Relaxed structures: Fm-3m NaI(100) on Fd-3m Si(111)

3 cells of NaI(100) on 5 of Si(111), with [001] along [1-21]; the film is strained by +4.2% and +0.3% in the plane and −0.7% along its normal. The learned potential PET-MAD placed the film on the substrate, for up to three pairs of terminations. DFT then relaxed up to 6 Å on each side of the interface, with the rest of the substrate held and the rest of the film rigid, and the same atoms of each slab alone.

The interface (5 H, 18 I, 18 Na and 80 Si atoms), relaxed in r2SCAN+rVV10:
121
Lattice="0 6.6516 0 -9.6007 -3.3258 0 0 0 57.6" pbc="T T F"
H -9.589 -3.32 7.155
H -7.669 0.006 7.155
H -3.829 0.006 7.155
H -5.749 3.332 7.155
H -1.909 3.332 7.155
Si -9.592 -3.322 8.648
Si -7.672 0.004 8.648
Si -3.832 0.004 8.648
Si -5.752 3.33 8.648
Si -1.911 3.33 8.648
Si -7.673 -2.215 9.405
Si -9.593 1.111 9.405
Si -5.753 1.111 9.405
Si -1.913 1.111 9.405
Si -3.833 4.437 9.405
Si -7.671 -2.214 11.754
Si -9.591 1.112 11.754
Si -5.751 1.112 11.754
Si -1.911 1.112 11.754
Si -3.831 4.438 11.754
Si -9.591 -1.106 12.533
Si -5.751 -1.106 12.533
Si -7.671 2.22 12.533
Si -3.831 2.22 12.533
Si -1.911 5.546 12.533
Si -5.76 -1.109 14.88
Si -7.681 2.217 14.88
Si -3.84 2.217 14.88
Si 0 2.217 14.88
Si -1.92 5.543 14.88
Si -7.681 0 15.664
Si -3.84 0 15.664
Si 0 0 15.664
Si -5.76 3.326 15.664
Si -1.92 3.326 15.664
Si -7.681 0 18.016
Si -3.84 0 18.016
Si 0 0 18.016
Si -5.76 3.326 18.016
Si -1.92 3.326 18.016
Si -7.681 -2.217 18.799
Si -5.76 1.109 18.799
Si -1.92 1.109 18.799
Si -3.84 4.434 18.799
Si 0 4.434 18.799
Si -7.681 -2.217 21.151
Si -5.76 1.109 21.151
Si -1.92 1.109 21.151
Si -3.84 4.434 21.151
Si 0 4.434 21.151
Si -5.76 -1.109 21.935
Si -7.681 2.217 21.935
Si -3.84 2.217 21.935
Si 0 2.217 21.935
Si -1.92 5.543 21.935
Si -5.76 -1.109 24.287
Si -7.681 2.217 24.287
Si -3.84 2.217 24.287
Si 0 2.217 24.287
Si -1.92 5.543 24.287
Si -7.681 0 25.071
Si -3.84 0 25.071
Si 0 0 25.071
Si -5.76 3.326 25.071
Si -1.92 3.326 25.071
Si -7.671 0.009 27.44
Si -3.853 0.009 27.439
Si -9.589 3.319 27.42
Si -5.76 3.325 27.43
Si -1.935 3.319 27.42
Si -7.681 -2.213 28.202
Si -1.905 1.098 28.192
Si -3.841 4.44 28.204
Si -0.018 4.424 28.191
Si -5.762 1.126 28.263
Si -7.571 -2.251 30.558
Si -9.545 1.146 30.566
Si -5.757 1.101 30.644
Si -1.984 1.149 30.566
Si -3.95 4.397 30.559
Si -9.546 -1.138 31.106
Si -1.978 5.517 31.108
Si -7.666 2.227 31.419
Si -3.853 2.229 31.436
Si -5.759 -1.091 31.483
I -9.217 -1.075 33.869
I -2.321 5.579 33.872
Na -8.766 2.251 34.199
Na -2.783 2.254 34.211
Na -5.777 -1.109 34.358
I -5.779 2.225 34.756
I -9.059 2.24 37.517
I -2.514 2.24 37.519
Na -8.977 -1.086 37.578
I -5.788 -1.092 37.588
Na -2.597 5.566 37.578
Na -5.791 2.234 37.695
I -8.993 -1.09 40.753
Na -5.793 -1.09 40.753
Na -8.993 2.236 40.753
I -5.793 2.236 40.753
Na -2.593 2.236 40.753
I -2.593 5.562 40.753
Na -8.993 -1.09 43.92
I -5.793 -1.09 43.92
I -8.993 2.236 43.92
Na -5.793 2.236 43.92
I -2.593 2.236 43.92
Na -2.593 5.562 43.92
I -8.989 -1.088 47.053
Na -5.779 -1.08 47.115
Na -8.979 2.246 47.115
I -5.789 2.238 47.053
Na -2.579 2.246 47.115
I -2.589 5.564 47.053
Na -8.985 -1.085 50.136
Na -5.785 2.24 50.136
Na -2.584 5.566 50.136
I -5.785 -1.088 50.298
I -8.986 2.237 50.298
I -2.585 2.237 50.298

The strained slab of Fm-3m NaI(100) alone (18 I and 18 Na atoms), relaxed in r2SCAN+rVV10:
36
Lattice="0 6.6516 0 -9.6007 -3.3258 0 0 0 30.24" pbc="T T F"
I -9.007 -1.096 7.158
I -5.806 2.23 7.158
I -2.606 5.556 7.158
Na -5.806 -1.096 7.321
Na -9.007 2.23 7.321
Na -2.606 2.23 7.321
Na -9.01 -1.096 10.343
Na -5.809 2.23 10.343
Na -2.609 5.556 10.343
I -5.81 -1.094 10.404
I -9.01 2.232 10.404
I -2.61 2.232 10.404
I -9.014 -1.097 13.536
Na -5.814 -1.097 13.536
Na -9.014 2.229 13.536
I -5.814 2.229 13.536
Na -2.613 2.229 13.536
I -2.613 5.555 13.536
Na -9.014 -1.097 16.704
I -5.814 -1.097 16.704
I -9.014 2.229 16.704
Na -5.814 2.229 16.704
I -2.613 2.229 16.704
Na -2.613 5.555 16.704
I -9.01 -1.095 19.837
I -5.809 2.231 19.837
I -2.609 5.557 19.837
Na -5.8 -1.087 19.899
Na -9 2.239 19.899
Na -2.599 2.239 19.899
Na -9.005 -1.092 22.919
Na -5.805 2.234 22.919
Na -2.605 5.559 22.919
I -5.806 -1.095 23.082
I -9.006 2.231 23.082
I -2.606 2.231 23.082
